Relaxed structures from a DFT study of RuCl2(CO)2 adsorbed on Ru(0001) precovered with 9.8 O per nm²

They can include metastable forms and reference structures, such as a clean host or a free molecule. Learned potentials proposed many of the starting structures, and made any amorphous part.

A slab (C2Cl2O12Ru65), relaxed in rev-vdW-DF2 with the first 32 atoms held:
81
Lattice="10.8425 0 0 -5.4212 9.3898 0 0 0 22.5" pbc="T T F"
Ru 0 1.565 6
Ru 2.711 1.565 6
Ru 5.421 1.565 6
Ru 8.132 1.565 6
Ru -1.355 3.912 6
Ru 1.355 3.912 6
Ru 4.066 3.912 6
Ru 6.777 3.912 6
Ru -2.711 6.26 6
Ru 0 6.26 6
Ru 2.711 6.26 6
Ru 5.421 6.26 6
Ru -4.066 8.607 6
Ru -1.355 8.607 6
Ru 1.355 8.607 6
Ru 4.066 8.607 6
Ru 1.355 0.783 8.138
Ru 4.066 0.783 8.138
Ru 6.777 0.783 8.138
Ru 9.487 0.783 8.138
Ru 0 3.13 8.138
Ru 2.711 3.13 8.138
Ru 5.421 3.13 8.138
Ru 8.132 3.13 8.138
Ru -1.355 5.477 8.138
Ru 1.355 5.477 8.138
Ru 4.066 5.477 8.138
Ru 6.777 5.477 8.138
Ru -2.711 7.825 8.138
Ru 0 7.825 8.138
Ru 2.711 7.825 8.138
Ru 5.421 7.825 8.138
Ru -0.003 1.567 10.281
Ru 2.714 1.572 10.278
Ru 5.411 1.566 10.257
Ru 8.14 1.561 10.257
Ru -1.359 3.915 10.284
Ru 1.361 3.91 10.282
Ru 4.064 3.913 10.281
Ru 6.769 3.931 10.255
Ru -2.732 6.254 10.254
Ru 0.01 6.259 10.26
Ru 2.702 6.256 10.257
Ru 5.434 6.25 10.252
Ru -4.066 8.608 10.284
Ru -1.357 8.614 10.258
Ru 1.354 8.608 10.296
Ru 4.065 8.619 10.256
Ru 1.36 0.766 12.364
Ru 4.012 0.811 12.401
Ru 9.538 0.811 12.395
Ru -0.016 3.142 12.367
Ru 2.707 3.13 12.394
Ru 5.373 3.134 12.405
Ru 8.159 3.134 12.393
Ru -1.347 5.45 12.391
Ru 1.352 5.414 12.401
Ru 4.055 5.44 12.402
Ru -2.732 7.847 12.394
Ru 5.439 7.845 12.398
Ru 6.783 0.772 12.491
Ru 6.769 5.48 12.461
Ru 0.01 7.827 12.505
Ru 2.706 7.838 12.488
O 5.334 1.606 13.641
O 6.771 3.886 13.636
O 2.711 6.166 13.632
O -2.69 6.268 13.636
O 5.398 6.267 13.65
O 8.238 1.62 13.651
O 0.002 6.141 13.657
O 1.358 8.609 13.729
O -1.452 8.665 13.655
O 4.17 8.671 13.653
Cl 1.403 0.502 14.75
Cl -0.285 3.29 14.749
Ru 2.074 2.814 14.988
C 3.751 2.37 15.667
C 2.399 4.515 15.678
O 4.703 2.141 16.277
O 2.571 5.469 16.301

A slab (C2Cl2O12Ru65), relaxed in rev-vdW-DF2 with the first 32 atoms held:
81
Lattice="10.8425 0 0 -5.4212 9.3898 0 0 0 22.5" pbc="T T F"
Ru 0 1.565 6
Ru 2.711 1.565 6
Ru 5.421 1.565 6
Ru 8.132 1.565 6
Ru -1.355 3.912 6
Ru 1.355 3.912 6
Ru 4.066 3.912 6
Ru 6.777 3.912 6
Ru -2.711 6.26 6
Ru 0 6.26 6
Ru 2.711 6.26 6
Ru 5.421 6.26 6
Ru -4.066 8.607 6
Ru -1.355 8.607 6
Ru 1.355 8.607 6
Ru 4.066 8.607 6
Ru 1.355 0.783 8.138
Ru 4.066 0.783 8.138
Ru 6.777 0.783 8.138
Ru 9.487 0.783 8.138
Ru 0 3.13 8.138
Ru 2.711 3.13 8.138
Ru 5.421 3.13 8.138
Ru 8.132 3.13 8.138
Ru -1.355 5.477 8.138
Ru 1.355 5.477 8.138
Ru 4.066 5.477 8.138
Ru 6.777 5.477 8.138
Ru -2.711 7.825 8.138
Ru 0 7.825 8.138
Ru 2.711 7.825 8.138
Ru 5.421 7.825 8.138
Ru 1.351 3.9 10.237
Ru 6.772 3.929 10.248
Ru -0.008 1.573 10.286
Ru 2.714 1.568 10.286
Ru 5.407 1.554 10.254
Ru 8.145 1.552 10.253
Ru -1.356 3.917 10.288
Ru 4.06 3.917 10.286
Ru -2.721 6.268 10.275
Ru -0.012 6.269 10.263
Ru 2.718 6.271 10.267
Ru 5.426 6.267 10.276
Ru -4.066 8.612 10.271
Ru -1.363 8.615 10.271
Ru 1.356 8.606 10.309
Ru 4.064 8.615 10.268
Ru 1.35 5.498 12.245
Ru 4.09 0.798 12.447
Ru 6.778 0.766 12.424
Ru 9.461 0.799 12.443
Ru 5.423 3.126 12.404
Ru 8.13 3.128 12.406
Ru -0.009 3.196 12.399
Ru 2.716 3.199 12.405
Ru -1.303 5.434 12.413
Ru 4.01 5.431 12.414
Ru 6.773 5.449 12.442
Ru 0.092 7.771 12.442
Ru 2.615 7.767 12.45
Ru 1.353 0.792 12.472
Ru -2.716 7.832 12.462
Ru 5.421 7.835 12.459
O -0.012 1.668 13.631
O 2.719 1.664 13.628
O -2.651 6.22 13.615
O 5.356 6.222 13.614
O -1.27 8.568 13.613
O 3.98 8.577 13.615
O 5.435 1.57 13.658
O 8.12 1.571 13.661
O 6.775 3.897 13.654
O -4.067 8.617 13.709
Cl 3.009 4.63 14.552
Cl -0.251 4.708 14.554
Ru 1.428 6.502 14.771
C 0.222 7.667 15.606
C 2.739 7.5 15.665
O 3.501 8.05 16.328
O -0.456 8.331 16.258

A slab (C2Cl2O12Ru65), relaxed in rev-vdW-DF2 with the first 32 atoms held:
81
Lattice="10.8425 0 0 -5.4212 9.3898 0 0 0 22.5" pbc="T T F"
Ru 0 1.565 6
Ru 2.711 1.565 6
Ru 5.421 1.565 6
Ru 8.132 1.565 6
Ru -1.355 3.912 6
Ru 1.355 3.912 6
Ru 4.066 3.912 6
Ru 6.777 3.912 6
Ru -2.711 6.26 6
Ru 0 6.26 6
Ru 2.711 6.26 6
Ru 5.421 6.26 6
Ru -4.066 8.607 6
Ru -1.355 8.607 6
Ru 1.355 8.607 6
Ru 4.066 8.607 6
Ru 1.355 0.783 8.138
Ru 4.066 0.783 8.138
Ru 6.777 0.783 8.138
Ru 9.487 0.783 8.138
Ru 0 3.13 8.138
Ru 2.711 3.13 8.138
Ru 5.421 3.13 8.138
Ru 8.132 3.13 8.138
Ru -1.355 5.477 8.138
Ru 1.355 5.477 8.138
Ru 4.066 5.477 8.138
Ru 6.777 5.477 8.138
Ru -2.711 7.825 8.138
Ru 0 7.825 8.138
Ru 2.711 7.825 8.138
Ru 5.421 7.825 8.138
Ru -2.72 6.252 10.245
Ru -1.358 8.611 10.248
Ru -0.003 1.563 10.261
Ru 2.718 1.585 10.295
Ru 5.42 1.568 10.272
Ru 8.136 1.561 10.268
Ru -1.361 3.919 10.287
Ru 1.373 3.91 10.302
Ru 4.063 3.928 10.257
Ru 6.775 3.92 10.261
Ru 2.715 6.238 10.254
Ru 0 6.258 10.254
Ru 5.416 6.259 10.283
Ru -4.071 8.609 10.257
Ru 1.341 8.62 10.273
Ru 4.064 8.616 10.289
Ru 1.35 0.796 12.318
Ru 4.012 0.769 12.409
Ru 9.556 0.759 12.396
Ru -0.014 3.151 12.372
Ru 8.141 3.175 12.387
Ru -1.352 5.45 12.398
Ru 1.326 5.448 12.409
Ru 2.701 7.829 12.405
Ru -2.72 7.856 12.386
Ru 5.422 7.887 12.381
Ru 6.783 0.763 12.457
Ru 2.622 3.061 12.484
Ru 5.403 3.125 12.464
Ru 4.034 5.487 12.451
Ru 6.795 5.479 12.458
Ru -0.006 7.831 12.511
O 5.365 1.545 13.644
O 8.237 1.579 13.583
O 3.99 3.885 13.639
O -2.692 6.289 13.634
O 2.676 6.262 13.644
O 5.417 6.361 13.623
O 6.818 3.912 13.684
O -0.014 6.154 13.67
O -1.468 8.646 13.682
O 1.428 8.61 13.696
Cl 0.148 0.112 14.467
Cl -0.501 3.352 14.759
Ru 1.567 2.164 14.868
C 3.032 1.213 15.535
C 2.31 3.655 15.695
O 3.868 0.688 16.131
O 2.736 4.56 16.263

A slab (C2Cl2O12Ru65), relaxed in rev-vdW-DF2 with the first 32 atoms held:
81
Lattice="10.8425 0 0 -5.4212 9.3898 0 0 0 22.5" pbc="T T F"
Ru 0 1.565 6
Ru 2.711 1.565 6
Ru 5.421 1.565 6
Ru 8.132 1.565 6
Ru -1.355 3.912 6
Ru 1.355 3.912 6
Ru 4.066 3.912 6
Ru 6.777 3.912 6
Ru -2.711 6.26 6
Ru 0 6.26 6
Ru 2.711 6.26 6
Ru 5.421 6.26 6
Ru -4.066 8.607 6
Ru -1.355 8.607 6
Ru 1.355 8.607 6
Ru 4.066 8.607 6
Ru 1.355 0.783 8.138
Ru 4.066 0.783 8.138
Ru 6.777 0.783 8.138
Ru 9.487 0.783 8.138
Ru 0 3.13 8.138
Ru 2.711 3.13 8.138
Ru 5.421 3.13 8.138
Ru 8.132 3.13 8.138
Ru -1.355 5.477 8.138
Ru 1.355 5.477 8.138
Ru 4.066 5.477 8.138
Ru 6.777 5.477 8.138
Ru -2.711 7.825 8.138
Ru 0 7.825 8.138
Ru 2.711 7.825 8.138
Ru 5.421 7.825 8.138
Ru -0.009 1.56 10.25
Ru 5.43 1.552 10.25
Ru 1.355 3.911 10.244
Ru 2.707 1.565 10.252
Ru 8.128 1.565 10.285
Ru -1.364 3.907 10.273
Ru 4.056 3.928 10.273
Ru 6.782 3.926 10.3
Ru -2.714 6.252 10.267
Ru -0.011 6.261 10.268
Ru 2.717 6.264 10.271
Ru 5.415 6.262 10.265
Ru -4.067 8.612 10.289
Ru -1.347 8.61 10.272
Ru 1.346 8.612 10.272
Ru 4.063 8.622 10.265
Ru -1.325 5.498 12.335
Ru 1.37 0.746 12.406
Ru 4.04 0.751 12.395
Ru 6.744 0.796 12.445
Ru 5.408 3.136 12.392
Ru 0.001 3.171 12.399
Ru 8.129 3.221 12.433
Ru 1.31 5.479 12.4
Ru 6.843 5.464 12.421
Ru -2.686 7.835 12.355
Ru -0.052 7.779 12.391
Ru 5.44 7.882 12.388
Ru 9.507 0.793 12.456
Ru 2.72 3.134 12.508
Ru 4.074 5.466 12.465
Ru 2.697 7.824 12.473
O 0.026 1.598 13.632
O 5.387 1.567 13.634
O 8.135 1.65 13.617
O 5.517 6.325 13.588
O 1.238 8.575 13.635
O 2.704 1.447 13.671
O 4.147 3.918 13.699
O 1.287 3.964 13.669
O 2.649 6.248 13.655
O 4.118 8.621 13.683
Cl 7.581 4.495 14.572
Cl -2.758 7.868 14.761
Ru -1.361 5.913 15.028
C -0.478 4.374 15.613
C 0.13 6.875 15.625
O -0.026 3.46 16.151
O 1.021 7.379 16.152

A slab (C2Cl2O12Ru65), relaxed in rev-vdW-DF2 with the first 32 atoms held:
81
Lattice="10.8425 0 0 -5.4212 9.3898 0 0 0 22.5" pbc="T T F"
Ru 0 1.565 6
Ru 2.711 1.565 6
Ru 5.421 1.565 6
Ru 8.132 1.565 6
Ru -1.355 3.912 6
Ru 1.355 3.912 6
Ru 4.066 3.912 6
Ru 6.777 3.912 6
Ru -2.711 6.26 6
Ru 0 6.26 6
Ru 2.711 6.26 6
Ru 5.421 6.26 6
Ru -4.066 8.607 6
Ru -1.355 8.607 6
Ru 1.355 8.607 6
Ru 4.066 8.607 6
Ru 1.355 0.783 8.138
Ru 4.066 0.783 8.138
Ru 6.777 0.783 8.138
Ru 9.487 0.783 8.138
Ru 0 3.13 8.138
Ru 2.711 3.13 8.138
Ru 5.421 3.13 8.138
Ru 8.132 3.13 8.138
Ru -1.355 5.477 8.138
Ru 1.355 5.477 8.138
Ru 4.066 5.477 8.138
Ru 6.777 5.477 8.138
Ru -2.711 7.825 8.138
Ru 0 7.825 8.138
Ru 2.711 7.825 8.138
Ru 5.421 7.825 8.138
Ru 8.142 1.568 10.232
Ru 4.063 3.913 10.239
Ru -0.005 1.566 10.278
Ru 2.708 1.589 10.292
Ru 5.409 1.567 10.296
Ru -1.358 3.913 10.293
Ru 1.378 3.905 10.305
Ru 6.781 3.922 10.251
Ru -2.724 6.256 10.252
Ru 0 6.261 10.26
Ru 2.703 6.253 10.278
Ru 5.427 6.257 10.265
Ru -4.066 8.615 10.289
Ru -1.359 8.609 10.256
Ru 1.355 8.598 10.274
Ru 4.058 8.617 10.252
Ru 1.338 0.767 12.377
Ru 4.052 0.808 12.363
Ru 6.749 0.789 12.409
Ru 9.517 0.796 12.387
Ru -0.014 3.132 12.375
Ru 5.41 3.076 12.386
Ru 8.137 3.124 12.38
Ru -1.354 5.449 12.409
Ru 1.328 5.435 12.415
Ru -2.751 7.83 12.404
Ru 5.44 7.843 12.388
Ru 2.663 3.063 12.492
Ru 4.049 5.476 12.455
Ru 6.796 5.488 12.468
Ru -0.001 7.847 12.481
Ru 2.692 7.821 12.488
O 8.166 1.586 13.618
O 4.083 3.837 13.62
O 6.79 3.85 13.639
O -1.437 8.721 13.633
O 4.138 8.655 13.638
O -0.014 6.164 13.663
O 2.658 6.194 13.67
O -2.676 6.263 13.671
O 5.444 6.307 13.659
O 1.319 8.679 13.697
Cl 1.234 0.239 14.748
Cl -0.297 3.202 14.761
Ru 1.982 2.479 15.09
C 3.69 1.884 15.545
C 2.436 4.155 15.784
O 4.732 1.539 15.901
O 2.704 5.125 16.346
